Relaxed structures: Fm-3m Cs2PbCl6(110) on Cc Cu2SnS3(010)

1 cell of Cs2PbCl6(110) on 2 of Cu2SnS3(010), with [1-10] along [101]; the film is strained by +4.4% and +4.0% in the plane and −1.8% along its normal. The learned potential PET-MAD placed the film on the substrate, for up to three pairs of terminations. DFT then relaxed up to 6 Å on each side of the interface, with the rest of the substrate held and the rest of the film rigid, and the same atoms of each slab alone.

The interface (30 Cl, 10 Cs, 32 Cu, 5 Pb, 48 S and 16 Sn atoms), relaxed in r2SCAN+rVV10:
141
Lattice="-4.3878 6.2501 0 -8.8374 -6.2501 0 0 0 56" pbc="T T F"
S -8.677 -3.862 7.516
S -10.974 -0.594 7.46
S -4.362 -0.594 7.46
S -6.452 2.388 7.516
Sn -10.728 -2.849 8.137
Sn -4.116 -2.849 8.137
Cu -8.486 -5.966 8.192
Cu -6.261 0.284 8.192
S -7.777 -0.799 9.431
S -1.165 -0.799 9.431
Cu -7.728 -3.109 9.462
Cu -9.973 -0.039 9.455
Cu -3.36 -0.039 9.455
Cu -5.503 3.141 9.462
S -9.98 2.287 9.66
S -3.368 2.287 9.66
Sn -13.149 -0.056 11.341
Sn -6.536 -0.056 11.341
S -8.857 -3.797 11.384
Cu -11.063 -3.06 11.438
Cu -4.45 -3.06 11.438
S -10.859 -0.774 11.448
S -4.247 -0.774 11.448
S -6.633 2.453 11.384
Cu -9.942 0.071 13.344
Cu -3.33 0.071 13.344
S -7.745 -0.661 13.443
S -1.133 -0.66 13.443
S -9.742 2.352 13.382
S -3.13 2.352 13.382
Sn -7.642 -3.162 13.479
Sn -5.417 3.088 13.479
S -11.055 -0.787 15.146
S -4.442 -0.787 15.146
Cu -8.784 -6.192 15.29
Cu -10.978 -3.067 15.261
Cu -4.365 -3.067 15.261
Cu -6.559 0.058 15.29
S -8.861 -3.912 15.405
S -6.636 2.338 15.405
S -5.551 -3.786 17.108
Sn -9.836 -0.037 17.073
Sn -3.223 -0.037 17.073
S -3.326 2.465 17.108
Cu -7.748 -3.054 17.207
S -7.548 -0.773 17.169
Cu -5.523 3.196 17.207
S -5.324 5.477 17.169
Cu -8.861 -6.179 19.077
S -8.661 -3.898 19.115
Cu -6.636 0.071 19.077
S -6.436 2.352 19.115
Sn -10.948 -3.162 19.212
S -11.052 -0.66 19.176
S -4.439 -0.661 19.176
Sn -8.724 3.088 19.212
S -7.748 -0.787 20.879
S -1.136 -0.787 20.879
Cu -7.671 -3.067 20.994
Cu -9.865 0.058 21.023
Cu -3.253 0.058 21.023
Cu -5.447 3.183 20.994
S -5.554 -3.912 21.138
S -3.33 2.338 21.138
S -8.858 -3.785 22.841
Sn -13.142 -0.037 22.806
Sn -6.53 -0.037 22.806
S -6.633 2.465 22.841
Cu -11.054 -3.054 22.94
Cu -4.442 -3.054 22.94
S -10.855 -0.773 22.902
S -4.242 -0.773 22.902
Cu -9.933 0.083 24.816
Cu -3.323 0.087 24.819
S -9.749 2.352 24.823
S -3.106 2.354 24.842
S -7.744 -0.658 24.899
S -1.127 -0.646 24.909
Sn -7.657 -3.167 24.972
Sn -5.409 3.093 24.962
S -11.068 -0.782 26.573
S -4.436 -0.785 26.599
Cu -8.809 -6.19 26.842
Cu -11.034 -3.083 26.806
Cu -4.465 -3.074 26.783
Cu -6.546 0.052 26.811
S -6.732 2.318 26.833
S -8.912 -3.915 26.872
Cu -5.248 3.383 28.099
Sn -9.793 0.148 28.426
Sn -3.218 0.107 28.517
S -5.546 -3.725 28.631
Cu -7.684 -3.027 28.622
S -7.585 -0.744 28.628
S -3.309 2.504 28.667
S -5.369 5.501 28.698
Cl -10.924 -0.886 30.252
Cl -8.975 -3.665 30.368
Cl -4.316 -0.635 30.485
Pb -7.943 -5.508 32.407
Cl -10.144 2.141 32.402
Cs -7.869 -1.003 32.511
Cs -3.152 2.344 32.519
Cl -6.49 2.219 34.149
Cl -11.203 -0.974 34.166
Cl -4.434 -0.735 34.173
Cl -8.992 -3.982 34.299
Cs -9.975 2.228 35.928
Cl -7.592 -0.726 35.969
Pb -5.497 0.725 35.992
Cl -3.416 2.183 36.028
Cs -5.494 5.391 36.077
Cl -8.777 -4.056 37.806
Cl -11.102 -0.774 37.807
Cl -4.487 -0.777 37.773
Cl -6.547 2.193 37.778
Cs -7.757 -0.875 39.593
Pb -12.134 0.709 39.593
Cl -10.046 2.197 39.592
Cs -3.281 2.285 39.592
Cl -5.38 5.466 39.595
Cl -8.772 -4.057 41.381
Cl -11.1 -0.777 41.376
Cl -4.49 -0.774 41.41
Cl -6.552 2.194 41.408
Cl -7.605 -0.784 43.198
Pb -5.521 0.709 43.196
Cl -3.434 2.197 43.195
Cs -9.894 2.285 43.195
Cs -5.532 5.376 43.196
Cl -8.776 -4.082 44.981
Cl -11.118 -0.752 44.981
Cl -4.489 -0.745 45.02
Cl -6.55 2.162 45.022
Cs -7.93 -1.009 46.698
Cs -3.111 2.415 46.697
Pb -12.14 0.709 46.832
Cl -10.054 2.171 46.761
Cl -5.387 5.495 46.772
Cl -8.816 -4.006 48.518
Cl -11.063 -0.828 48.505

The strained slab of Fm-3m Cs2PbCl6(110) alone (30 Cl, 10 Cs and 5 Pb atoms), relaxed in r2SCAN+rVV10:
45
Lattice="-4.3878 6.2501 0 -8.8374 -6.2501 0 0 0 32" pbc="T T F"
Cl -8.833 -3.995 7.082
Cl -11.061 -0.831 7.086
Pb -12.143 0.712 8.76
Cl -5.394 5.5 8.847
Cs -7.947 -1.009 8.918
Cl -10.056 2.177 8.852
Cs -3.11 2.427 8.917
Cl -8.782 -4.075 10.628
Cl -11.12 -0.75 10.629
Cl -4.506 -0.755 10.573
Cl -6.553 2.181 10.575
Cl -7.628 -0.751 12.413
Pb -5.529 0.712 12.388
Cl -3.431 2.176 12.413
Cs -9.912 2.289 12.403
Cs -5.532 5.38 12.401
Cl -8.787 -4.054 14.209
Cl -11.113 -0.772 14.211
Cl -4.498 -0.775 14.176
Cl -6.558 2.195 14.182
Cs -7.768 -0.872 15.996
Pb -12.144 0.711 15.996
Cl -10.057 2.2 15.996
Cs -3.292 2.287 15.996
Cl -5.391 5.469 15.998
Cl -8.783 -4.055 17.785
Cl -11.11 -0.775 17.779
Cl -4.5 -0.772 17.814
Cl -6.563 2.196 17.812
Cl -7.616 -0.781 19.601
Pb -5.532 0.711 19.599
Cl -3.444 2.2 19.599
Cs -9.904 2.287 19.599
Cs -5.543 5.378 19.599
Cl -8.786 -4.08 21.385
Cl -11.128 -0.749 21.384
Cl -4.5 -0.743 21.424
Cl -6.561 2.164 21.425
Cs -7.94 -1.006 23.101
Cs -3.122 2.417 23.101
Pb -12.15 0.711 23.235
Cl -10.064 2.173 23.164
Cl -5.398 5.498 23.176
Cl -8.827 -4.004 24.922
Cl -11.073 -0.826 24.909

The interface (30 Cl, 10 Cs, 32 Cu, 5 Pb, 48 S and 16 Sn atoms), relaxed in r2SCAN+rVV10:
141
Lattice="-4.3878 6.2501 0 -8.8374 -6.2501 0 0 0 56" pbc="T T F"
S -7.597 -0.4 6.866
S -0.985 -0.4 6.866
Cu -9.453 -0.398 7.852
Cu -2.84 -0.398 7.852
Sn -8.854 -6.187 8.947
Sn -6.629 0.063 8.947
S -8.769 -3.705 9.099
S -6.544 2.545 9.099
S -10.976 -0.795 9.265
S -4.363 -0.795 9.265
Cu -10.746 -2.948 9.754
Cu -8.521 3.302 9.754
Cu -9.883 -0.013 11.119
Cu -3.27 -0.013 11.119
Sn -7.655 -3.153 11.225
S -7.689 -0.648 11.162
S -1.076 -0.648 11.162
S -9.787 2.267 11.207
S -3.174 2.267 11.207
Sn -5.431 3.097 11.225
S -11.055 -0.787 12.907
S -4.442 -0.787 12.907
Cu -10.978 -3.067 13.022
Cu -4.365 -3.067 13.022
Cu -8.784 -6.192 13.051
Cu -6.559 0.058 13.051
S -8.861 -3.912 13.165
S -6.636 2.338 13.165
Sn -9.836 -0.037 14.833
Sn -3.223 -0.037 14.833
S -5.551 -3.786 14.868
S -7.548 -0.773 14.93
S -3.326 2.465 14.868
S -5.324 5.477 14.93
Cu -7.748 -3.054 14.967
Cu -5.523 3.196 14.967
Cu -8.861 -6.179 16.838
Cu -6.636 0.071 16.838
S -8.661 -3.898 16.876
S -11.052 -0.66 16.937
S -4.439 -0.661 16.937
S -6.436 2.352 16.876
Sn -10.948 -3.162 16.972
Sn -8.724 3.088 16.972
S -7.748 -0.787 18.64
S -1.136 -0.787 18.64
Cu -7.671 -3.067 18.755
Cu -9.865 0.058 18.784
Cu -3.253 0.058 18.784
Cu -5.447 3.183 18.755
S -5.554 -3.912 18.898
S -3.33 2.338 18.898
S -8.858 -3.785 20.601
Sn -13.142 -0.037 20.566
Sn -6.53 -0.037 20.566
S -6.633 2.465 20.601
Cu -11.054 -3.054 20.7
Cu -4.442 -3.054 20.7
S -10.855 -0.773 20.662
S -4.242 -0.773 20.662
Cu -9.942 0.071 22.571
Cu -3.33 0.071 22.571
S -9.742 2.352 22.609
S -3.13 2.352 22.609
Sn -7.642 -3.162 22.705
S -7.745 -0.661 22.67
S -1.133 -0.66 22.67
Sn -5.417 3.088 22.705
S -11.055 -0.787 24.373
S -4.442 -0.787 24.373
Cu -8.784 -6.192 24.517
Cu -10.978 -3.067 24.487
Cu -4.365 -3.067 24.487
Cu -6.559 0.058 24.517
S -8.881 -3.922 24.614
S -6.652 2.329 24.588
S -7.67 -0.831 26.316
Sn -3.248 -0.002 26.311
Sn -9.911 0.119 26.332
Cu -5.424 3.208 26.316
S -5.476 -3.735 26.403
Cu -7.643 -3.11 26.363
S -3.252 2.483 26.358
S -5.343 5.461 26.389
Cu -8.554 -5.976 27.876
S -6.607 2.272 27.976
S -4.666 -0.606 28.199
Cu -6.995 0.021 28.235
S -8.658 -3.816 28.295
S -10.992 -0.643 28.448
Sn -11.006 -3.149 28.626
Sn -3.674 -2.58 29.315
Cu -5.062 1.444 29.396
Cu -7.449 -3.312 30.07
Cl -1.979 -1.37 30.46
Cl -7.097 0.115 30.49
S -3.371 2.323 30.461
S -5.357 -3.565 30.64
Cl -8.795 -3.077 31.829
Pb -6.249 -1.608 32.921
Cs -10.622 -0.15 33.033
Cl -4.139 -0.018 33.085
Cs -6.407 2.803 33.299
Cl -5.351 -3.378 34.696
Cl -7.591 -0.197 34.751
Cl -0.68 -0.195 34.752
Cl -3.007 3.123 34.768
Cs -8.476 -3.229 36.59
Cl -10.782 -0.181 36.581
Cs -4.067 -0.114 36.568
Cl -6.131 3.141 36.649
Pb -4.026 4.607 36.584
Cl -5.229 -3.131 38.395
Cl -7.291 -0.163 38.393
Cl -0.674 -0.164 38.365
Cl -3.001 3.116 38.36
Cl -8.344 -3.141 40.182
Pb -6.26 -1.648 40.18
Cl -4.173 -0.16 40.179
Cs -10.633 -0.072 40.179
Cs -6.271 3.018 40.18
Cl -5.226 -3.134 41.963
Cl -7.286 -0.164 41.968
Cl -0.679 -0.163 41.995
Cl -3.004 3.119 41.997
Cs -8.496 -3.232 43.783
Cl -10.785 -0.16 43.782
Cs -4.02 -0.072 43.782
Cl -6.119 3.109 43.785
Pb -4.035 4.602 43.783
Cl -5.244 -3.109 45.568
Cl -7.29 -0.189 45.568
Cl -0.677 -0.196 45.609
Cl -3.003 3.148 45.607
Cl -4.18 -0.187 47.348
Cs -10.462 0.057 47.284
Cs -6.444 2.884 47.285
Cl -8.351 -3.112 47.36
Pb -6.266 -1.648 47.419
Cl -5.189 -3.186 49.092
Cl -7.331 -0.113 49.105
